Relaxed structures from a DFT study of a Si dangling bond (backed by three Si) near the interface of Al2O3/SiO2 on Si(001)

They can include metastable forms and reference structures, such as a clean host or a free molecule. Learned potentials proposed many of the starting structures, and made any amorphous part.

A periodic cell (Al84H7O238Si236, charge -1), relaxed in HSE06:
565
Lattice="10.8885 10.8885 0 -10.8885 10.8885 0 -0.3053 0.1939 35.7492" pbc="T T T"
Si -3.788 7.082 0.108
Si -3.795 17.973 0.098
Si -7.198 14.538 0.224
Si 1.095 6.547 0.31
Si 1.056 17.458 0.295
Si -1.637 9.37 0.427
Si 9.255 9.369 0.417
Si 6.622 12.023 0.445
Si -1.026 4.275 0.543
Si -4.304 12.065 0.452
Si -1.045 15.161 0.537
Si 4.328 9.941 0.57
Si -6.568 9.96 0.571
Si 2.006 12.676 0.634
Si -8.777 12.78 0.585
Si 3.612 14.443 0.556
Si 5.481 8.148 1.548
Si -5.402 8.165 1.54
Si 2.739 5.352 1.571
Si -2.703 5.522 1.613
Si 2.695 16.326 1.62
Si -2.725 16.402 1.605
Si 0.207 2.72 1.744
Si 0.011 8.195 1.654
Si 5.452 13.608 1.749
Si -5.539 13.664 1.674
Si 0.01 19.099 1.659
Si -2.751 10.903 1.779
Si 8.163 10.894 1.794
Si 0.158 13.607 1.777
Si 2.871 11.022 2.025
Si -8.016 11.073 2.002
Si -6.772 6.818 2.928
Si 4.09 6.783 2.905
Si -1.273 1.393 3.026
Si -4.047 4.151 2.996
Si -9.491 9.573 3.041
Si -1.304 12.258 3.046
Si -4.088 15.012 2.958
Si -1.357 17.734 3.042
Si 1.426 4.159 3.123
Si -1.35 6.851 3.058
Si -4.097 9.498 3.076
Si 1.377 9.543 3.063
Si 6.793 9.491 3.071
Si 1.416 15.032 3.145
Si 4.235 12.341 3.319
Si -6.638 12.366 3.296
Si -2.69 13.661 4.348
Si -5.426 16.373 4.349
Si -2.664 2.767 4.36
Si -5.423 5.491 4.367
Si -0.001 5.472 4.433
Si -8.118 8.176 4.357
Si -2.699 8.195 4.431
Si 2.775 8.152 4.353
Si -10.854 10.915 4.421
Si 0.028 10.909 4.431
Si -0.005 16.371 4.435
Si -2.697 19.078 4.431
Si -5.366 10.867 4.517
Si 5.535 10.857 4.526
Si -8.103 13.714 4.505
Si 2.786 13.709 4.53
Si 1.404 17.725 5.749
Si -1.345 4.106 5.79
Si -4.065 6.832 5.766
Si 1.399 6.828 5.751
Si -6.781 9.52 5.796
Si 4.103 9.511 5.792
Si -1.335 9.558 5.79
Si -9.487 12.294 5.777
Si -3.985 12.276 5.775
Si 1.392 12.285 5.788
Si 6.911 12.279 5.777
Si -1.353 14.989 5.777
Si -6.741 15.058 5.817
Si 4.151 15.061 5.83
Si -4.071 17.712 5.755
Si -1.329 20.451 5.779
Si -2.708 5.475 7.134
Si 0.048 8.192 7.115
Si -8.139 10.916 7.127
Si 2.752 10.91 7.129
Si -5.373 13.64 7.11
Si 5.519 13.637 7.117
Si -2.706 16.366 7.127
Si 0.047 19.085 7.113
Si 0.04 2.752 7.152
Si 2.756 5.503 7.157
Si -5.413 8.176 7.16
Si 5.48 8.173 7.156
Si -2.661 10.93 7.165
Si 8.232 10.926 7.164
Si 0.032 13.643 7.152
Si 2.752 16.395 7.16
Si -1.298 1.381 8.522
Si -4.058 4.122 8.494
Si 1.405 4.126 8.517
Si -6.786 6.846 8.531
Si -1.316 6.836 8.48
Si 4.102 6.846 8.527
Si -9.486 9.546 8.481
Si 1.401 9.543 8.484
Si -4.037 9.555 8.507
Si 6.853 9.553 8.504
Si -6.75 12.282 8.46
Si -1.302 12.27 8.523
Si 4.138 12.28 8.462
Si -4.058 15.009 8.487
Si 1.401 15.015 8.516
Si -1.316 17.725 8.476
Si -2.673 2.78 9.82
Si -5.438 10.9 9.844
Si 5.452 10.898 9.843
Si -8.079 13.652 9.845
Si -2.675 13.67 9.82
Si 2.808 13.652 9.844
Si -5.442 5.459 9.864
Si 0.042 5.507 9.878
Si -8.146 8.209 9.883
Si -2.655 8.193 9.868
Si 2.744 8.208 9.883
Si -10.831 10.875 9.856
Si 0.057 10.876 9.856
Si -5.438 16.349 9.859
Si 0.04 16.397 9.878
Si -2.654 19.081 9.867
Si -9.423 12.233 11.138
Si 1.464 12.234 11.138
Si -4.067 12.31 11.114
Si 6.823 12.308 11.113
Si -1.331 4.132 11.2
Si -4.065 6.825 11.177
Si -1.332 15.021 11.2
Si -4.064 17.714 11.176
Si 1.397 6.871 11.279
Si -6.788 9.542 11.253
Si -1.258 9.509 11.264
Si 4.101 9.542 11.253
Si -6.784 15.033 11.282
Si 4.102 15.031 11.284
Si 1.396 17.76 11.28
Si -1.257 20.397 11.264
Si 0.128 2.74 12.413
Si -2.681 10.97 12.412
Si 8.208 10.97 12.412
Si 0.127 13.63 12.413
Si -5.368 13.637 12.549
Si 5.52 13.634 12.548
Si -2.737 5.483 12.556
Si -5.417 8.143 12.576
Si 5.472 8.143 12.576
Si -8.154 10.907 12.612
Si 2.735 10.909 12.61
Si -2.737 16.372 12.557
Si 2.727 5.524 12.682
Si 2.726 16.412 12.684
Si 0.087 8.177 12.76
Si 0.088 19.065 12.762
Si -1.279 1.436 13.697
Si -4.024 9.622 13.743
Si 6.864 9.621 13.742
Si -1.281 12.326 13.698
Si 1.294 4.085 13.928
Si -6.765 12.306 13.87
Si 4.123 12.305 13.871
Si 1.294 14.974 13.929
Si -4.02 4.075 13.958
Si -1.385 6.729 14.01
Si -4.02 14.966 13.961
Si -1.385 17.617 14.011
Si -6.725 6.831 14.096
Si 4.162 6.831 14.096
Si -9.428 9.622 14.167
Si 1.459 9.624 14.163
Si -2.22 3.057 15.078
Si -2.502 8.507 15.089
Si -5.48 10.814 15.105
Si 5.408 10.812 15.105
Si -2.221 13.946 15.08
Si -2.501 19.395 15.087
Si -0.548 4.856 15.204
Si -0.325 10.827 15.22
Si 10.564 10.827 15.22
Si -7.964 13.842 15.173
Si 2.924 13.842 15.173
Si -0.549 15.745 15.206
Si -5.636 15.994 15.34
Si 5.254 15.992 15.337
Si -7.688 8.548 15.431
Si 3.196 8.55 15.427
O -1.28 9.524 15.381
O -1.279 20.413 15.381
O -6.502 9.639 15.606
O 4.386 9.637 15.605
O -6.86 14.958 15.602
O 4.029 14.957 15.602
H -4.832 11.421 16.293
H 6.056 11.418 16.294
O -2.593 13.115 16.468
O 8.296 13.116 16.467
H -0.161 5.169 16.608
O -3.166 8.337 16.583
O 7.722 8.337 16.58
O -8.552 13.26 16.583
O 2.335 13.26 16.583
H -0.161 16.059 16.609
O -0.452 0.658 16.694
O -0.452 11.547 16.693
O -5.083 5.363 16.846
O -5.09 16.254 16.852
O -7.961 8.176 17.024
O 2.912 8.183 17.018
Si -1.699 12.226 17.5
Si 9.189 12.227 17.499
Si -2.801 7.825 18.043
Si -2.803 18.714 18.04
O -3.006 6.245 18.067
O -3.007 17.134 18.064
O -7.057 10.409 18.241
O 3.828 10.411 18.239
Si -8.306 13.271 18.167
Si 2.579 13.272 18.167
Si -4.384 5.42 18.286
O -2.567 11.173 18.349
O 8.321 11.175 18.349
Si -4.386 16.311 18.29
Si -7.629 8.904 18.427
Si 3.252 8.908 18.421
O -1.07 2.434 18.512
O -6.737 12.897 18.541
O 4.148 12.899 18.542
O -1.071 13.321 18.514
O -1.31 8.062 18.628
O -1.313 18.949 18.627
O 2.312 3.834 18.855
O -9.256 12.184 18.884
O 1.63 12.185 18.884
O 2.308 14.724 18.855
O -3.953 4.021 18.972
O -3.953 14.911 18.974
O -3.802 8.652 19.141
O 7.084 8.655 19.135
O -9.044 9.026 19.232
O 1.841 9.033 19.233
Si -6.56 11.492 19.312
Si 4.326 11.493 19.311
O -5.213 6.156 19.415
O 5.681 6.158 19.422
O -6.676 8.269 19.515
O 4.205 8.262 19.5
Al -3.284 10.363 19.686
Al 7.602 10.364 19.684
O -5.054 11.127 19.89
O 5.831 11.127 19.888
Si -0.94 2.717 20.068
Al -5.15 7.733 20.056
Al 5.733 7.741 20.05
Si -0.942 13.604 20.069
O 0.101 3.913 20.285
Si -1.212 8.024 20.255
O 0.097 14.801 20.286
Si -1.216 18.913 20.255
Si 1.715 4.031 20.352
Si 1.712 14.92 20.352
Si -3.818 3.8 20.568
O -1.715 9.55 20.621
O 9.169 9.551 20.619
Al -9.349 11.913 20.578
Al 1.539 11.912 20.578
Si -3.819 14.69 20.57
O -2.349 3.094 20.748
O -7.397 11.595 20.747
O 3.488 11.594 20.747
O -0.344 1.33 20.816
Si 1.562 8.775 20.773
O -0.345 12.218 20.818
O -2.351 13.98 20.75
Si 1.56 19.663 20.772
O -1.965 6.803 20.901
O 0.26 7.889 20.866
O -1.967 17.691 20.903
O 0.256 18.78 20.865
O 2.156 5.414 20.961
O -4.984 13.703 21.041
O 5.906 13.703 21.041
O 2.15 16.305 20.959
O 2.143 2.667 21.247
O 2.142 13.556 21.246
O -3.093 11.352 21.291
O 7.794 11.355 21.287
Al -4.651 12.069 21.415
Al 6.235 12.068 21.414
O -9.501 10.27 21.49
O 1.387 10.269 21.494
O -3.733 5.041 21.638
Al -1.405 10.979 21.646
Al 9.481 10.98 21.642
O -3.733 15.928 21.644
O -4.845 7.993 21.741
O 6.036 8.025 21.729
O 2.53 8.147 21.927
O 2.524 19.035 21.929
Al -2.089 5.625 22.16
Al 2.856 6.382 22.181
Al -7.342 12.81 22.237
Al 3.544 12.81 22.237
Al -2.087 16.513 22.161
Al 2.85 17.271 22.18
O 4.477 5.823 22.521
O 4.471 16.712 22.515
O -5.743 12.041 22.79
O 5.142 12.04 22.788
O -1.036 4.521 22.9
O -1.034 15.409 22.902
Al -4.631 5.947 23.056
Al -8.54 9.923 23.059
Al 2.347 9.925 23.062
Al -4.627 16.825 23.067
Al -5.32 8.628 23.247
Al 5.567 8.632 23.245
O 9.992 10.885 23.247
O -0.897 10.886 23.252
O -8.297 11.709 23.378
O 2.59 11.711 23.379
O -6.844 9.539 23.515
O 4.041 9.539 23.528
O -7.538 14.047 23.549
O 3.35 14.048 23.549
O -2.827 6.436 23.556
O -2.826 17.32 23.559
O 2.327 5.83 23.787
O 2.324 16.717 23.786
Al 4.005 4.761 23.942
Al 4.007 15.651 23.936
O -4.495 9.991 24.099
O 6.393 9.995 24.1
O -5.016 15.42 24.081
O 5.873 15.426 24.073
Al -5.966 10.993 24.167
Al 4.923 10.997 24.17
O 0.499 2.467 24.254
O -5.091 7.272 24.294
O 5.802 7.274 24.29
O 0.498 13.356 24.258
Al -0.775 3.744 24.385
Al -0.776 14.633 24.387
Al -0.708 1.159 24.485
O -0.151 7.53 24.47
Al -0.709 12.048 24.491
Al -8.687 13.075 24.522
Al 2.201 13.076 24.523
O -0.151 18.418 24.472
O -9.221 9.421 24.617
O 1.666 9.422 24.619
Al -1.883 7.205 24.799
Al -1.883 18.092 24.801
O -1.929 2.364 24.908
Al 1.036 6.285 24.851
O -1.929 13.254 24.913
Al 1.036 17.172 24.851
O -2.054 8.944 25.031
O -2.054 19.832 25.029
Al -0.14 9.263 25.235
Al -0.14 20.151 25.234
O -0.064 4.976 25.424
O -0.064 15.864 25.427
Al -3.561 9.625 25.555
Al 7.328 9.627 25.554
O 4.094 4.709 25.719
Al -7.755 9.393 25.691
Al 3.137 9.391 25.687
O -6.734 10.947 25.747
O -11.001 11.042 25.726
O -0.112 11.043 25.732
O 4.096 15.601 25.713
O 4.155 10.95 25.75
Al -4.961 15.138 25.818
Al 5.93 15.141 25.808
O -7.129 7.775 25.926
O 3.761 7.772 25.925
Al -5.488 7.201 26.021
Al 5.402 7.203 26.019
O -5.109 13.204 25.997
O 5.78 13.204 25.988
Al -3.254 13.02 26.232
Al 7.636 13.021 26.226
O -8.222 13.066 26.224
O 2.667 13.069 26.225
O -3.184 11.127 26.325
O 7.705 11.128 26.323
O -3.282 3.93 26.387
O -3.285 14.817 26.398
O 1.489 6.562 26.536
O -2.042 6.751 26.521
O 1.492 17.447 26.536
O -2.042 17.64 26.524
O -4.648 8.669 26.635
O 6.241 8.671 26.633
O -4.601 5.852 26.723
O -4.602 16.742 26.723
Al -6.567 12.607 26.843
Al 4.324 12.607 26.838
O -0.152 9.066 27.041
O -0.155 19.958 27.041
Al 0.275 5.355 27.211
Al 0.277 16.242 27.214
Al 3.326 4.692 27.268
Al -2.906 5.387 27.331
O -8.398 9.208 27.342
O 2.494 9.208 27.341
Al 3.327 15.583 27.26
Al -2.907 16.277 27.335
Al -10.718 10.994 27.467
Al 0.176 10.991 27.471
O 1.642 4.225 27.554
Al 2.628 7.444 27.56
O 1.646 15.113 27.558
Al 2.63 18.334 27.556
O -0.064 2.069 27.695
Al -1.291 7.933 27.731
O -0.059 12.957 27.708
Al -1.291 18.823 27.732
O -1.235 4.516 27.824
O -1.233 15.405 27.827
Al 1.657 2.416 27.873
Al 1.661 13.305 27.878
O 3.901 6.205 27.97
O -2.772 12.793 27.971
O 8.112 12.797 27.968
O -6.718 14.199 28.015
O 4.179 14.204 28.005
O 3.905 17.094 27.965
Al -2.758 10.962 28.076
Al 8.129 10.966 28.074
O -9.125 11.466 28.064
O 1.769 11.467 28.069
O -2.703 8.912 28.24
O 8.185 8.916 28.238
Al -1.418 2.864 28.44
Al -4.484 8.764 28.442
Al 6.404 8.765 28.44
O -6.529 11.584 28.412
O 4.362 11.593 28.413
Al -1.417 13.753 28.444
O -0.324 6.623 28.484
Al -7.865 10.357 28.514
Al 3.033 10.357 28.511
O -0.321 17.514 28.486
O -1.097 10.839 28.718
O 9.789 10.849 28.719
O -6.249 9.022 28.894
O 4.642 9.034 28.891
O -4.22 10.716 29.001
O 6.671 10.72 29.004
O -2.801 5.754 29.337
O -2.802 16.649 29.331
O -4.84 7.138 29.431
O 6.045 7.142 29.426
O 2.32 7.234 29.428
O 2.321 18.124 29.421
O 2.24 2.718 29.662
Al -0.976 5.305 29.67
Al -6.748 6.727 29.691
Al 4.136 6.719 29.698
Si -5.423 11.582 29.715
Si 5.468 11.586 29.715
O 2.254 13.616 29.673
Al -0.98 16.194 29.669
Al -6.871 14.148 29.8
Al 4.031 14.153 29.784
O -1.514 3.555 30.059
O -1.52 14.448 30.061
O 0.815 4.844 30.236
O -8.053 9.878 30.218
O 2.837 9.879 30.217
O -5.54 13.085 30.226
O 5.355 13.091 30.226
O 0.812 15.734 30.238
O 4.121 5.019 30.435
Si -0.92 10.751 30.367
Si 9.97 10.757 30.367
O 4.117 15.908 30.433
Si -3.767 6.472 30.47
Si -6.57 9.233 30.523
Si 4.321 9.236 30.521
Si -3.769 17.367 30.465
O -1.194 9.214 30.717
O -10.307 11.064 30.707
O 0.579 11.056 30.71
O -1.188 20.106 30.709
Al 1.246 6.703 30.766
Al 1.238 17.602 30.754
Si 1.388 3.442 30.927
O -5.735 10.547 30.946
O 5.152 10.553 30.947
O -1.939 11.818 30.919
O 8.952 11.819 30.93
Si 1.389 14.336 30.932
O -0.615 6.636 30.997
O -0.622 17.528 30.995
O -6.548 7.809 31.179
O 4.343 7.814 31.178
O -3.013 7.641 31.282
O -3.017 18.545 31.267
Al -1.438 2.509 31.491
Al -9.179 10.123 31.543
Al 1.71 10.114 31.541
Al -1.44 13.394 31.486
Si -1.466 7.906 31.587
Si -1.471 18.801 31.579
O -4.299 5.601 31.73
O 0.279 13.576 31.745
O -4.289 16.498 31.728
O 0.28 2.694 31.753
O 2.753 3.578 31.869
O 2.732 14.489 31.901
O 1.198 19.315 31.945
Si 3.404 5.065 32.001
O 2.244 6.113 32.049
O 1.206 8.42 31.954
Si 3.395 15.972 31.989
O 2.239 17.023 32.04
O -2.565 2.862 32.688
O -8.261 10.935 32.732
O 2.624 10.94 32.728
O -2.562 13.733 32.69
O 4.491 5.296 33.124
O -1.05 8.052 33.14
O 4.471 16.205 33.128
O -1.057 18.947 33.133
Si -4.829 5.551 33.302
Si -4.82 16.446 33.304
Si 0.522 8.36 33.475
Si 0.516 19.259 33.464
O -4.268 4.264 34.044
O 0.656 9.893 33.967
O 0.654 20.784 33.963
Si -3.138 3.115 34.125
Si -3.128 13.997 34.128
O -4.204 15.193 34.055
Si -8.863 10.786 34.203
Si 2.025 10.778 34.195
O -4.553 6.78 34.332
O 6.326 6.804 34.321
O 1.146 7.367 34.562
O 1.132 18.252 34.551
O -3.869 12.749 34.83
O 7.032 12.736 34.828
O -9.314 12.159 34.895
O 1.581 12.163 34.889
H 3.648 14.862 34.884
H -1.408 10.297 35.013
H 9.479 10.299 35.004
O -1.933 3.628 35.052
O -7.875 9.83 35.068
O 3.018 9.836 35.066
O -1.899 14.477 35.052
O -2.998 8.446 35.578
O 7.887 8.449 35.577
O -0.336 5.613 35.681
O -5.711 11.14 35.723
O 5.173 11.143 35.728
O -0.334 16.487 35.681
